Relaxed structures from a DFT study of interstitial H near the interface of Al2O3 on As-terminated In0.5Ga0.5As(001)

They can include metastable forms and reference structures, such as a clean host or a free molecule. Learned potentials proposed many of the starting structures, and made any amorphous part.

A periodic cell (Al116As112Ga48H9In48O162, net moment 1 μB), relaxed in HSE06:
495
Lattice="11.849 11.7451 0 -11.849 11.7451 0 -0.5169 -0.4714 31.2563" pbc="T T T"
As 4.152 4.724 0.191
As -10.944 12.471 0.209
As 8.263 13.589 0.227
As -3.922 13.815 0.236
As 4.096 16.572 0.206
As -3.716 7.736 0.252
As 0.887 12.437 0.251
As -3.713 19.459 0.284
As -1.196 4.817 0.39
H 5.26 5.751 0.378
As -1.234 16.548 0.396
As 0.655 6.498 0.51
H 5.205 17.586 0.463
As 0.624 18.215 0.499
As -8.401 9.342 0.614
As -2.243 9.694 0.645
As 3.434 9.342 0.711
As 9.667 9.617 0.665
In 5.669 14.562 1.402
In -6.078 8.714 1.547
In 5.811 8.727 1.546
In -0.052 2.742 1.578
Ga -9.209 11.461 1.597
In -0.058 14.489 1.568
Ga 2.636 11.497 1.666
In -6.133 14.684 1.676
Ga -3.328 11.743 1.758
Ga 8.714 11.666 1.787
Ga 2.635 5.728 1.903
Ga -2.863 5.873 1.871
In -0.169 8.597 1.903
Ga 2.595 17.502 1.914
Ga -2.852 17.647 1.884
In -0.126 20.306 1.92
As -7.744 13.052 3.002
As 4.094 13.072 3.024
As 7.335 16.034 2.998
As -1.773 13.13 3.122
As -4.481 16.139 3.127
As 4.199 7.202 3.181
As -4.611 10.158 3.198
As 7.27 10.188 3.196
As 10.163 13.106 3.19
As 4.189 18.938 3.196
As 1.427 4.114 3.286
As 1.369 10.118 3.32
As 1.417 15.851 3.288
As 1.41 21.858 3.312
As -1.736 7.263 3.502
As -1.716 19.006 3.53
In -6.202 11.656 4.631
In 5.643 11.67 4.616
Ga -3.169 14.563 4.604
Ga 8.676 14.562 4.564
In 5.741 17.388 4.618
In 5.712 5.722 4.698
Ga 2.799 8.633 4.692
In -0.281 11.606 4.682
In 11.64 11.593 4.725
Ga 2.831 14.444 4.696
Ga -8.996 14.467 4.686
Ga 2.819 20.375 4.705
In -0.138 5.634 4.761
Ga -3.217 8.726 4.774
Ga 8.641 8.749 4.768
In -0.129 17.365 4.777
As -1.832 4.223 6.148
As -4.586 7.178 6.136
As 4.131 10.155 6.139
As 1.393 13.021 6.144
As -4.544 13.086 6.086
As 7.312 13.088 6.074
As 4.172 15.947 6.149
As 4.174 4.207 6.168
As 1.44 7.165 6.169
As -7.715 10.157 6.157
As -1.829 10.166 6.207
As 10.043 10.168 6.213
As -10.399 13.032 6.157
As -1.827 15.97 6.173
As 1.446 18.911 6.175
As -4.566 18.965 6.169
In -0.181 2.771 7.586
Ga -3.179 5.741 7.605
Ga 2.786 5.692 7.616
In -0.192 8.647 7.611
In -6.13 8.671 7.626
In 5.71 8.698 7.64
Ga -3.194 11.641 7.62
Ga 2.756 11.577 7.637
Ga 8.665 11.65 7.609
In -6.088 14.512 7.65
In -0.188 14.509 7.611
In 5.759 14.509 7.633
Ga 2.798 17.434 7.609
Ga -3.178 17.494 7.619
In -0.186 20.388 7.62
Ga -9.07 11.584 7.663
As 1.397 4.248 9.072
As -4.529 4.275 9.097
As -1.81 7.2 9.088
As 4.13 7.176 9.07
As -10.448 10.113 9.109
As 1.397 10.108 9.104
As -4.533 10.154 9.087
As 7.324 10.168 9.09
As 4.143 13.049 9.102
As -7.694 13.056 9.124
As -1.8 13.07 9.08
As 10.063 13.075 9.069
As -4.529 16.026 9.105
As 1.4 15.998 9.072
As -1.807 18.947 9.099
As 4.13 18.921 9.073
Ga -3.132 2.81 10.529
In -0.229 5.694 10.537
In -0.202 11.601 10.546
In 11.647 11.605 10.548
Ga 2.773 14.543 10.544
Ga -3.136 14.558 10.537
In -0.227 17.44 10.544
Ga 2.772 2.802 10.552
In 5.695 5.732 10.576
Ga 2.762 8.607 10.553
Ga -3.163 8.7 10.566
Ga 8.685 8.704 10.571
In -6.095 11.598 10.605
In 5.747 11.603 10.598
In 5.697 17.472 10.571
Ga 2.764 20.357 10.556
As 1.371 1.373 12.001
As -1.773 4.208 12.049
As 1.358 7.146 12.006
As -4.558 7.217 12.009
As 4.176 10.046 11.995
As -7.677 10.057 12
As -1.779 10.163 12.047
As -4.493 13.136 12.026
As 1.372 13.114 11.994
As 7.357 13.135 12.02
As 1.354 18.902 12.01
As -4.558 18.962 12.015
As 4.122 4.247 12.068
As 10.072 10.165 12.052
As -1.777 15.954 12.054
As 4.12 15.991 12.062
Ga -9.065 11.592 13.323
Ga 2.785 11.581 13.311
Ga -3.2 5.704 13.406
Ga -3.201 17.452 13.417
Ga 2.67 5.668 13.505
In -0.194 8.643 13.488
Ga -3.093 11.724 13.493
Ga 8.749 11.72 13.496
In 5.788 14.579 13.544
Ga 2.666 17.416 13.5
In -0.193 20.396 13.503
In -0.175 2.788 13.605
In -6.104 8.646 13.585
In 5.74 8.635 13.596
In -0.171 14.534 13.598
In -6.061 14.579 13.551
As -10.439 10.247 14.828
As 1.415 10.226 14.809
As -7.711 13.002 14.807
As 4.141 12.99 14.788
As -1.885 7.147 14.861
As -4.453 10.268 14.893
As 7.394 10.258 14.9
As -1.879 18.886 14.874
As 3.997 18.892 14.931
As -4.55 4.417 15.045
As 4.005 7.122 14.954
As -1.727 1.341 15.15
As -1.719 13.085 15.144
As 1.381 15.982 15.143
As -4.546 16.151 15.064
As 1.378 4.24 15.151
Ga -3.074 8.778 16.306
Ga 8.775 8.771 16.313
Ga -9.013 8.874 16.296
Ga 2.839 8.868 16.296
In 5.613 11.539 16.371
In -6.221 11.551 16.375
Ga -9.073 14.273 16.431
Ga 2.786 14.262 16.414
Ga -3.165 2.936 16.461
In -0.331 5.801 16.469
Ga -3.144 14.676 16.474
In -0.323 17.532 16.482
In 5.498 17.48 16.544
In 5.514 5.715 16.582
In -11.948 11.516 16.617
In -0.091 11.504 16.591
As -5.284 7.984 17.499
As 0.726 7.992 17.5
As 6.57 7.971 17.519
As 0.728 19.733 17.504
H 8.417 12.079 17.742
As 2.121 12.286 17.75
As 4.576 15.29 17.724
H -3.414 12.077 17.753
As -9.732 12.319 17.787
As -4.523 13.112 17.777
As 7.304 13.112 17.759
As -7.276 15.244 17.785
As -1.22 9.474 17.91
As -7.165 9.608 17.87
As 4.682 9.594 17.876
As -1.219 21.214 17.919
As -1.867 4.531 18.236
As -1.847 16.259 18.262
H 1.033 7.683 18.95
H 1.043 19.432 18.954
Al 3.017 15.701 19.415
Al 3.013 3.951 19.459
Al -0.165 3.774 19.836
O 1.421 4.675 19.752
O -4.966 5.923 19.807
O -2.232 11.524 19.768
O 9.628 11.536 19.759
O 1.419 16.418 19.765
O -4.947 17.645 19.841
Al -4.931 7.868 19.889
Al 6.936 7.852 19.908
O 0.005 13.715 19.944
Al -0.147 15.498 19.876
O -0.014 1.99 19.958
Al -3.214 5.744 19.963
Al 1.584 12.805 20.036
Al -3.192 17.461 19.988
Al -10.306 12.805 20.068
O -4.899 9.636 20.183
O 6.971 9.627 20.188
Al -4.374 13.501 20.202
Al 7.443 13.506 20.181
O -7.33 12.117 20.329
O 4.541 12.093 20.339
O -3.072 7.517 20.387
O -3.062 19.239 20.412
Al -1.463 1.107 20.51
O -2.745 2.378 20.5
Al -3.513 10.69 20.522
Al 8.353 10.693 20.51
Al -1.424 12.813 20.516
O -2.706 14.088 20.548
O 2.77 14.218 20.516
O 3.825 16.924 20.534
O 3.837 5.16 20.584
Al -6.223 10.835 20.603
Al 5.656 10.828 20.627
O -9.129 14.237 20.707
O -5.745 14.544 20.733
O 6.076 14.542 20.709
Al -6.377 5.763 20.842
Al -7.351 13.727 20.774
Al 4.478 13.707 20.77
Al 5.495 5.755 20.884
O 7.144 11.925 20.949
O -4.724 11.925 20.952
Al 2.155 17.586 21.041
Al 2.155 5.839 21.056
O -6.391 7.529 21.068
O 5.478 7.521 21.091
O -10.757 11.63 21.26
O 1.136 11.656 21.269
O 2.673 7.52 21.415
O 2.644 19.273 21.406
O -0.72 3.9 21.557
O -3.137 5.009 21.602
O 0.428 6.422 21.573
O -0.66 15.586 21.621
O -3.062 16.715 21.622
O 0.41 18.122 21.611
Al -2.003 8.272 21.65
Al -2.009 20.01 21.669
O -0.296 8.909 21.83
O -2.709 9.898 21.888
O 9.148 9.9 21.883
O -0.309 20.631 21.864
Al -2.544 3.377 21.985
Al -7.692 8.325 21.999
Al 4.176 8.332 22.015
O -7.115 10.048 22.001
O 4.789 10.043 22.035
Al -2.487 15.069 22.041
O -1.404 0.843 22.3
O -1.309 12.518 22.302
O -5.646 5.149 22.384
Al 1.113 7.889 22.359
Al -11.204 10.407 22.353
Al 0.653 10.427 22.351
O -5.581 16.885 22.413
Al 1.092 19.595 22.383
O 1.943 4.708 22.484
O -7.447 14.422 22.513
O 4.396 14.427 22.488
Al -5.664 15.086 22.474
Al 6.153 15.091 22.458
O 2.038 16.538 22.533
Al 0.167 5.027 22.579
O 7.783 14.338 22.639
Al 0.229 16.723 22.644
Al 2.661 3.137 22.726
O -4.04 14.326 22.672
Al -3.994 5.948 22.904
Al 2.784 15.021 22.91
Al -3.897 17.645 22.928
O -2.567 7.18 22.967
O -9.928 9.405 23.023
O 1.95 9.432 23.004
O -2.577 18.942 23
Al -2.103 10.884 23.221
Al 9.722 10.886 23.221
Al -0.537 1.934 23.381
O 1.191 2.341 23.408
Al -0.372 13.618 23.355
O 1.303 14.226 23.38
Al -7.056 11.007 23.551
Al 4.844 10.995 23.589
O -1.785 3.156 23.655
O -7.736 7.723 23.71
O 4.127 7.731 23.718
O -5.962 12.527 23.735
O -1.713 14.741 23.701
O -0.433 10.728 23.817
O 5.938 12.506 23.795
O -0.434 22.569 23.786
O -3.381 11.786 24.008
O 8.486 11.802 24.033
Al -4.377 13.241 24.019
Al 7.513 13.28 24.025
O 1.275 7.343 24.059
O -8.315 12.285 24.093
O 1.268 19.034 24.079
O -4.774 7.165 24.16
O 3.59 12.283 24.16
O -0.383 5.255 24.259
O -5.739 14.924 24.321
O 6.111 14.898 24.317
O -0.364 16.902 24.336
O -4.752 18.782 24.257
O -3.612 4.937 24.39
O 6.191 10.035 24.409
O -5.726 10.053 24.352
Al -7.221 13.715 24.415
O -3.506 16.604 24.39
Al -9.254 8.578 24.533
Al 2.601 8.594 24.545
O -2.796 9.46 24.537
O 3.188 3.308 24.61
Al -3.052 7.743 24.586
O 9.051 9.47 24.556
Al 4.71 13.664 24.555
Al -3.051 19.491 24.632
O 3.32 15.049 24.709
Al -1.921 4.511 24.843
Al -6.441 7.189 24.775
Al 5.4 7.186 24.791
O -8.093 9.993 24.817
O 3.795 9.976 24.806
Al -4.144 10.464 24.945
Al -1.867 16.036 24.909
Al 7.752 10.515 25.041
O 0.053 13.119 25.018
O -0.326 1.529 25.15
Al -5.156 16.407 25.095
Al 1.509 2.453 25.238
Al -5.158 4.55 25.189
O 5.112 5.487 25.266
Al 0.845 6.125 25.266
Al 1.585 14.101 25.285
Al 0.872 17.818 25.308
Al -0.129 11.445 25.4
Al -12.017 11.489 25.393
O 5.186 17.234 25.35
Al -8.842 11.469 25.631
Al 3.034 11.436 25.671
Al 3.604 4.617 25.795
O -3.972 13.427 25.81
O 8.075 13.526 25.767
O 2.485 5.907 25.9
O -2.258 6.937 25.888
O -10.517 10.777 25.893
O 1.371 10.751 25.938
Al 3.662 16.362 25.911
Al 5.344 9.849 25.975
Al -6.547 9.878 25.96
O 2.522 17.641 25.95
O -2.281 18.743 25.963
O -6.941 13.747 26.247
O 0.967 3.724 26.258
O -6.546 8.123 26.283
O 5.372 8.106 26.318
O 2.263 8.453 26.321
O 2.572 13.047 26.345
O -9.441 13.058 26.255
O 1.053 15.401 26.298
O 2.225 20.209 26.284
Al -2.004 1.783 26.363
O -1.935 3.663 26.357
O -1.551 11.813 26.446
O 5.099 13.656 26.367
O 10.284 11.702 26.465
O -1.973 15.202 26.457
O -4.764 10.268 26.575
Al -2.353 13.427 26.613
O 7.096 10.384 26.677
Al -5.321 14.107 26.745
O -5.03 15.865 26.742
O 0.306 6.72 26.838
O -7.46 11.138 26.848
O 6.858 15.744 26.843
O 4.364 11.016 26.869
Al 6.743 13.95 26.879
O 0.338 18.43 26.885
Al -1.242 7.561 27.171
O -0.71 9.268 27.164
Al -1.206 19.261 27.209
O -0.679 20.957 27.248
Al 1.131 9.551 27.332
Al 1.145 21.324 27.315
O 3.468 3.853 27.443
Al 2.151 6.962 27.439
Al 2.163 18.767 27.446
Al -8.379 13.779 27.522
O 3.618 15.581 27.542
Al 3.625 13.735 27.646
Al -1.274 10.811 27.935
Al 1.157 3.716 27.988
Al 5.2 7.603 28.035
Al -6.642 7.655 28.012
Al 10.622 10.766 27.951
Al 1.133 15.365 28.033
Al -2.025 3.897 28.144
O -2.073 2.086 28.187
O 3.86 6.492 28.18
Al -4.176 10.048 28.234
O 3.831 18.313 28.225
Al -5.004 4.961 28.306
O -5.2 6.681 28.32
O -3.377 8.533 28.336
O -11.392 11.12 28.342
Al -2.153 15.463 28.32
Al -5.072 16.61 28.341
O 6.605 6.602 28.423
Al 7.648 10.152 28.371
O 0.39 11.128 28.353
O -2.492 13.697 28.378
O -4.972 13.783 28.407
O 8.325 8.579 28.484
O 7.203 13.419 28.469
O 1.839 2.14 28.602
O 1.652 8.351 28.648
Al 4.517 10.937 28.614
Al -7.113 11.233 28.616
O 1.786 20.21 28.625
O -0.42 4.233 28.681
O -3.307 5.002 28.703
O 1.733 5.361 28.688
O -2.828 11.15 28.68
O 1.907 13.842 28.672
O -0.483 15.84 28.693
O -3.373 16.679 28.75
O 1.69 17.023 28.712
O -1.451 6.834 28.798
O 4.506 9.046 28.786
O -7.148 9.187 28.753
O 9.097 11.189 28.753
O -1.508 18.523 28.805
O 4.538 12.827 28.921
O -7.411 13.095 28.879
Al 3.649 4.895 28.96
O -5.323 11.189 28.99
Al 3.565 16.714 29.015
Al -3.339 6.951 29.092
Al -3.423 18.673 29.098
O 2.795 10.897 29.153
O 6.252 10.949 29.197
O -8.886 11.052 29.159
Al -3.874 12.573 29.194
O -6.422 15.858 29.185
Al -0.009 5.848 29.344
Al -10.318 12.207 29.333
Al 8.768 12.881 29.288
O 5.49 16.12 29.26
Al -0.093 17.477 29.349
Al 1.477 12.17 29.359
Al 2.887 9.146 29.647
Al -8.79 9.293 29.567
Al 6.122 12.685 29.718
Al -6.196 14.111 29.683
H 5.627 15.889 30.187
H -2.339 9.455 30.475
H -2.316 21.156 30.494

A periodic cell (Al116As112Ga48H9In48O162, charge -1), relaxed in HSE06:
495
Lattice="11.849 11.7451 0 -11.849 11.7451 0 -0.5169 -0.4714 31.2563" pbc="T T T"
As 4.15 4.716 0.203
As -10.901 12.466 0.224
As 0.94 12.466 0.234
As 7.936 13.711 0.244
As -3.907 13.792 0.246
As -3.744 7.701 0.27
As 4.087 16.399 0.252
As -3.727 19.458 0.295
As -1.209 4.823 0.41
H 5.248 5.752 0.396
As -1.205 16.567 0.417
As 0.656 6.488 0.5
H 5.175 17.445 0.451
As 0.67 18.22 0.525
As -8.374 9.342 0.617
As 3.459 9.347 0.642
As -2.267 9.658 0.643
As 9.594 9.674 0.67
In -6.056 8.684 1.537
In 5.789 8.709 1.549
In -0.064 2.732 1.559
Ga -9.178 11.461 1.602
Ga 2.669 11.473 1.624
In -0.054 14.48 1.565
In 5.777 14.64 1.671
In -6.124 14.683 1.667
Ga -3.332 11.717 1.754
Ga 8.485 11.731 1.751
Ga 2.618 5.708 1.9
Ga -2.851 5.913 1.883
In -0.16 8.599 1.879
Ga -2.845 17.66 1.891
In -0.155 20.341 1.883
Ga 2.609 17.414 1.956
As -7.726 13.054 3.012
As 4.129 13.057 3.025
As -4.47 4.393 3.131
As -1.772 13.114 3.112
As 10.078 13.106 3.111
As -4.474 16.137 3.123
As 4.18 7.187 3.178
As -4.618 10.148 3.208
As 7.236 10.149 3.222
As 4.178 18.925 3.184
As 1.411 4.096 3.286
As 1.388 10.121 3.299
As 1.383 15.825 3.332
As 1.398 21.864 3.295
As -1.709 7.282 3.518
As -1.704 19.025 3.527
In -6.195 11.655 4.637
In 5.651 11.65 4.647
Ga -3.164 14.556 4.593
Ga 8.697 14.558 4.588
In 5.709 5.714 4.687
Ga 2.796 8.627 4.684
In -0.264 11.604 4.666
In 11.59 11.606 4.656
Ga -9.001 14.461 4.68
Ga 2.851 14.45 4.697
In 5.713 17.456 4.69
Ga 2.799 20.372 4.683
In -0.13 5.63 4.762
Ga -3.206 8.742 4.774
Ga 8.643 8.74 4.777
In -0.143 17.379 4.792
As 4.121 10.145 6.149
As -7.725 10.15 6.143
As -10.429 13.018 6.123
As 1.416 13.013 6.136
As -4.536 13.086 6.089
As 7.318 13.087 6.086
As -1.82 4.225 6.163
As 4.172 4.202 6.163
As -4.57 7.212 6.169
As 1.443 7.163 6.172
As -1.812 10.177 6.208
As 10.042 10.177 6.203
As 4.172 15.947 6.172
As -1.834 15.965 6.174
As 1.446 18.914 6.179
As -4.57 18.954 6.168
In -0.171 2.763 7.586
Ga -3.176 5.741 7.614
Ga 2.791 5.69 7.613
In -0.188 8.646 7.61
In -6.136 8.695 7.638
In 5.713 8.692 7.64
Ga -9.091 11.578 7.637
Ga -3.182 11.647 7.619
Ga 2.757 11.571 7.647
Ga 8.67 11.646 7.614
In -6.089 14.511 7.644
In -0.174 14.508 7.595
In 5.765 14.506 7.646
Ga 2.791 17.436 7.619
Ga -3.185 17.486 7.621
In -0.189 20.396 7.612
As 1.402 4.246 9.068
As -4.526 4.276 9.104
As -1.806 7.201 9.09
As 4.132 7.172 9.072
As -10.452 10.113 9.106
As 1.397 10.104 9.11
As -4.528 10.167 9.09
As 7.325 10.165 9.089
As -7.707 13.05 9.103
As 4.145 13.045 9.107
As -1.787 13.075 9.076
As 10.066 13.075 9.07
As -4.534 16.022 9.107
As 1.399 15.995 9.075
As -1.809 18.948 9.09
As 4.132 18.924 9.074
Ga -3.127 2.808 10.531
Ga 2.773 2.796 10.545
In -0.226 5.689 10.534
In -0.2 11.601 10.549
Ga 2.774 14.541 10.545
Ga -3.133 14.557 10.532
In -0.231 17.443 10.539
In 5.695 5.73 10.58
Ga 2.765 8.603 10.554
Ga -3.164 8.7 10.565
Ga 8.686 8.701 10.569
In -6.102 11.607 10.597
In 5.752 11.6 10.601
In 11.648 11.604 10.55
In 5.697 17.474 10.574
Ga 2.762 20.359 10.553
As 1.371 1.374 11.999
As -1.769 4.205 12.048
As 1.36 7.139 12.002
As -4.555 7.215 12.009
As 4.18 10.043 11.993
As -7.677 10.059 11.992
As -1.781 10.163 12.044
As 10.07 10.164 12.049
As -4.495 13.139 12.019
As 1.375 13.113 11.995
As 7.361 13.134 12.02
As -1.777 15.956 12.049
As 1.353 18.902 12.004
As -4.557 18.963 12.015
As 4.123 4.239 12.063
As 4.122 15.988 12.061
Ga -9.063 11.592 13.318
Ga 2.79 11.579 13.31
Ga -3.197 5.698 13.407
Ga -3.2 17.45 13.414
Ga 2.671 5.659 13.502
In -0.197 8.636 13.479
Ga -3.098 11.725 13.488
Ga 8.752 11.719 13.5
In 5.791 14.576 13.547
Ga 2.664 17.412 13.493
In -0.193 20.396 13.499
In -0.175 2.785 13.609
In -6.104 8.648 13.579
In 5.743 8.638 13.599
In -0.173 14.534 13.594
In -6.059 14.579 13.553
As -10.44 10.247 14.818
As 1.409 10.221 14.792
As -7.711 13 14.804
As 4.148 12.984 14.787
As -1.883 7.141 14.858
As 4.005 7.119 14.94
As -4.455 10.269 14.887
As 7.394 10.264 14.903
As -1.879 18.886 14.869
As 3.999 18.89 14.915
As -4.543 4.409 15.047
As -1.726 13.088 15.136
As 1.378 15.982 15.136
As -4.544 16.154 15.059
As -1.728 1.34 15.154
As 1.38 4.237 15.151
Ga -3.079 8.773 16.297
Ga 8.775 8.771 16.31
Ga -9.008 8.873 16.278
Ga 2.841 8.869 16.276
In -6.224 11.549 16.374
In 5.623 11.55 16.39
Ga -9.07 14.269 16.434
Ga 2.784 14.258 16.405
Ga -3.164 2.931 16.481
In -0.332 5.795 16.475
Ga -3.148 14.679 16.477
In -0.326 17.531 16.478
In 5.501 17.483 16.532
In 5.514 5.721 16.575
In -11.942 11.514 16.616
In -0.1 11.498 16.573
As -5.285 7.985 17.49
As 0.727 7.992 17.487
As 6.57 7.975 17.517
As 0.735 19.73 17.489
H -3.415 12.074 17.74
As 2.112 12.272 17.724
As 4.573 15.298 17.703
H 8.425 12.079 17.761
As -9.729 12.312 17.791
As -4.525 13.109 17.775
As 7.313 13.112 17.796
As -7.273 15.259 17.768
As -1.223 9.471 17.896
As -7.173 9.601 17.854
As 4.67 9.588 17.858
As -1.212 21.209 17.91
As -1.857 4.52 18.242
As -1.852 16.265 18.258
H 1.036 7.693 18.939
H 1.053 19.432 18.939
Al 3.018 15.715 19.396
Al 3.022 3.966 19.452
O -2.227 11.532 19.749
O 1.418 16.43 19.749
O 1.425 4.681 19.753
O -4.959 5.933 19.792
O 9.637 11.514 19.753
O -4.954 17.661 19.84
Al -0.154 3.769 19.856
Al -4.924 7.874 19.884
Al 6.929 7.864 19.913
O 0.006 13.722 19.931
Al -0.144 15.506 19.87
O 0.005 1.983 19.973
Al -3.209 5.744 19.964
Al 1.576 12.798 20.009
Al -3.2 17.472 19.988
Al -10.281 12.807 20.085
O -4.892 9.645 20.173
O 6.963 9.64 20.192
Al -4.363 13.501 20.203
Al 7.464 13.515 20.237
O -7.304 12.114 20.316
O 4.563 12.089 20.312
O -3.065 7.518 20.382
O 2.766 14.206 20.441
O -3.064 19.247 20.413
Al -1.438 1.073 20.515
O -2.703 2.36 20.506
Al -3.497 10.692 20.514
Al 8.363 10.689 20.524
Al -1.422 12.818 20.506
O -2.698 14.099 20.531
O 3.828 16.935 20.518
O 3.839 5.18 20.568
Al -6.198 10.844 20.636
Al 5.672 10.844 20.673
Al 4.467 13.705 20.738
O -9.092 14.25 20.658
O -5.733 14.548 20.716
O 6.063 14.546 20.683
Al -6.37 5.778 20.832
Al -7.334 13.725 20.761
Al 5.491 5.768 20.886
Al 2.149 5.858 21.049
O -4.701 11.927 20.964
O 7.166 11.926 20.986
Al 2.154 17.595 21.032
O -6.392 7.544 21.052
O 5.471 7.535 21.097
O 1.141 11.644 21.245
O -10.73 11.632 21.281
O 2.657 7.537 21.408
O 2.65 19.278 21.407
O -0.699 3.909 21.569
O -3.112 4.999 21.593
O 0.416 6.413 21.593
Al -1.994 8.265 21.649
O -0.666 15.606 21.607
O -3.077 16.718 21.617
O 0.409 18.138 21.6
Al -2.005 20.004 21.68
O -0.292 8.909 21.829
O -2.697 9.895 21.874
O 9.143 9.888 21.894
O -0.304 20.635 21.857
Al -2.514 3.367 21.991
Al -7.687 8.331 22.006
Al 4.16 8.341 22.02
O -7.095 10.051 22.018
O 4.769 10.053 22.047
Al -2.488 15.078 22.029
O -1.362 0.773 22.294
Al 0.659 10.426 22.344
O -1.312 12.523 22.285
O -5.62 5.162 22.354
Al 1.1 7.878 22.379
Al -11.21 10.411 22.375
O 4.355 14.432 22.438
Al 6.133 15.107 22.425
O -5.587 16.884 22.409
Al 1.098 19.606 22.383
O 1.993 4.768 22.496
O -7.424 14.418 22.497
Al -5.654 15.083 22.465
O 2.022 16.541 22.512
Al 0.194 5.014 22.62
O 7.774 14.335 22.578
Al 0.217 16.744 22.639
Al 2.717 3.202 22.735
O -4.034 14.315 22.654
Al -3.949 5.925 22.916
Al 2.763 15.029 22.906
Al -3.908 17.645 22.934
O -2.545 7.178 22.969
O -9.918 9.411 23.028
O 1.942 9.424 23.02
O -2.576 18.928 23.005
Al -2.104 10.857 23.231
Al -0.446 1.88 23.335
O 1.244 2.426 23.306
Al 9.717 10.846 23.26
Al -0.396 13.623 23.341
O 1.28 14.221 23.355
O -1.746 3.056 23.641
Al -7.041 10.99 23.583
Al 4.818 10.999 23.611
O -7.722 7.731 23.712
O 4.112 7.734 23.718
O -5.945 12.51 23.743
O 5.917 12.517 23.73
O -1.721 14.761 23.688
O -0.424 10.741 23.812
O -0.445 22.495 23.825
O -3.365 11.788 24.013
Al -4.367 13.244 24.019
Al 7.502 13.264 23.957
O 1.252 7.319 24.077
O 8.462 11.771 24.057
O -8.296 12.267 24.113
O 1.26 19.046 24.078
O -4.744 7.135 24.164
O 3.583 12.281 24.166
O 6.052 14.937 24.234
O -0.391 5.197 24.306
O -5.715 14.906 24.314
O -0.38 16.927 24.328
O -4.762 18.786 24.259
O -3.56 4.891 24.385
O -5.708 10.032 24.377
O 6.138 10.042 24.415
Al -7.203 13.697 24.431
O -3.514 16.607 24.396
Al -9.251 8.577 24.548
O 9.046 9.445 24.536
O -2.784 9.468 24.51
Al 4.705 13.681 24.514
O 3.23 3.3 24.604
Al -3.03 7.743 24.592
Al 2.588 8.588 24.557
Al -3.048 19.468 24.647
O 3.278 15.065 24.68
Al -6.418 7.188 24.771
Al 5.382 7.172 24.792
O -8.073 9.975 24.844
Al -1.901 4.336 24.878
O 3.77 9.976 24.861
Al -1.868 16.046 24.914
O -0.05 1.435 25.017
Al -4.128 10.468 24.958
Al 7.717 10.452 25.021
O 0.009 13.14 25.008
Al -5.159 4.539 25.15
Al -5.161 16.391 25.104
Al 1.533 2.4 25.203
O 5.108 5.467 25.256
Al 0.834 6.105 25.308
Al 1.545 14.13 25.26
O 5.166 17.238 25.279
Al 0.839 17.853 25.323
Al -11.981 11.487 25.402
Al -0.115 11.46 25.395
O 8.014 13.711 25.609
Al -8.819 11.453 25.663
Al 3.048 11.452 25.7
Al 3.592 4.61 25.805
O -3.945 13.418 25.813
O 2.49 5.915 25.931
O -2.264 7.013 25.934
O -10.492 10.763 25.927
Al 3.657 16.398 25.853
O 2.493 17.654 25.945
Al -6.519 9.842 25.993
Al 5.325 9.826 26.025
O 1.37 10.76 25.952
O -2.267 18.737 25.979
O 1.028 3.698 26.239
O -6.492 8.084 26.31
O 5.298 8.064 26.32
O 2.223 8.444 26.311
O -9.381 13.053 26.269
O 2.516 13.061 26.309
O -6.902 13.728 26.255
O 5.055 13.704 26.314
O 0.986 15.418 26.271
O 2.228 20.204 26.299
O -1.899 3.526 26.432
Al -2.303 1.723 26.521
O -1.508 11.8 26.485
O 10.312 11.805 26.471
O -1.977 15.2 26.459
O 7.112 10.123 26.636
O -4.726 10.261 26.591
Al -2.321 13.416 26.61
Al -5.29 14.091 26.758
O 6.812 15.774 26.775
O -5.022 15.852 26.751
O 0.313 6.712 26.895
O -7.422 11.115 26.866
O 4.426 11.097 26.902
Al 6.713 13.936 26.906
O 0.318 18.471 26.904
Al -1.242 7.546 27.228
O -0.699 9.253 27.269
Al 1.144 9.557 27.343
H 7.395 12.428 27.328
Al -1.244 19.302 27.263
O -0.703 21.008 27.274
Al 1.132 21.322 27.334
O 3.524 3.858 27.449
Al 2.159 6.988 27.469
Al -8.347 13.785 27.528
Al 3.58 13.799 27.541
O 3.526 15.613 27.466
Al 2.16 18.764 27.461
Al 1.116 3.663 27.977
Al -6.598 7.575 28.044
Al -1.21 10.83 27.991
Al 10.613 10.849 27.99
Al 1.135 15.389 28.004
Al 5.214 7.607 28.058
O 3.818 18.299 28.247
O -2.487 1.98 28.287
Al -2.135 3.736 28.261
O 3.84 6.52 28.252
Al -4.167 10.01 28.258
Al 7.705 10.021 28.317
Al -2.141 15.447 28.318
Al -5.087 4.671 28.414
O -5.265 6.47 28.419
O -3.525 8.438 28.398
O -11.383 11.146 28.36
O 0.479 11.125 28.386
O -2.467 13.671 28.378
O -4.942 13.772 28.421
Al -5.08 16.593 28.352
O -5.245 18.325 28.434
O 8.431 8.467 28.453
O 1.865 2.13 28.609
Al -7.087 11.223 28.628
O 1.891 13.87 28.638
O 1.787 20.214 28.641
O -0.477 4.101 28.696
O 1.692 5.296 28.7
O 1.791 8.453 28.654
O -2.797 11.102 28.709
Al 4.771 11.227 28.667
O 6.929 14.227 28.692
O -0.479 15.827 28.702
O 1.689 17.026 28.729
O -3.358 4.917 28.757
O -1.508 6.76 28.811
O -7.111 9.14 28.759
O 4.705 9.136 28.791
O 9.059 11.125 28.75
O -3.374 16.65 28.767
O -1.482 18.483 28.843
O -7.388 13.084 28.887
O 4.522 13.101 28.907
Al 3.621 4.889 28.97
Al -3.46 6.805 29.047
O -5.297 11.182 29.002
Al 7.919 12.625 28.993
Al 3.599 16.671 28.997
O 6.526 11.147 29.067
Al -3.39 18.596 29.123
O -8.854 11.033 29.17
O 3.004 11.05 29.208
Al -3.853 12.542 29.196
O -6.413 15.841 29.216
Al -0.089 5.737 29.34
Al -10.284 12.199 29.34
O 5.298 15.957 29.322
Al 1.574 12.205 29.354
Al -0.071 17.454 29.37
Al -8.755 9.268 29.559
Al 3.074 9.279 29.587
Al -6.174 14.097 29.689
Al 5.568 14.207 29.831
H -2.383 9.407 30.467
H 9.468 9.426 30.493
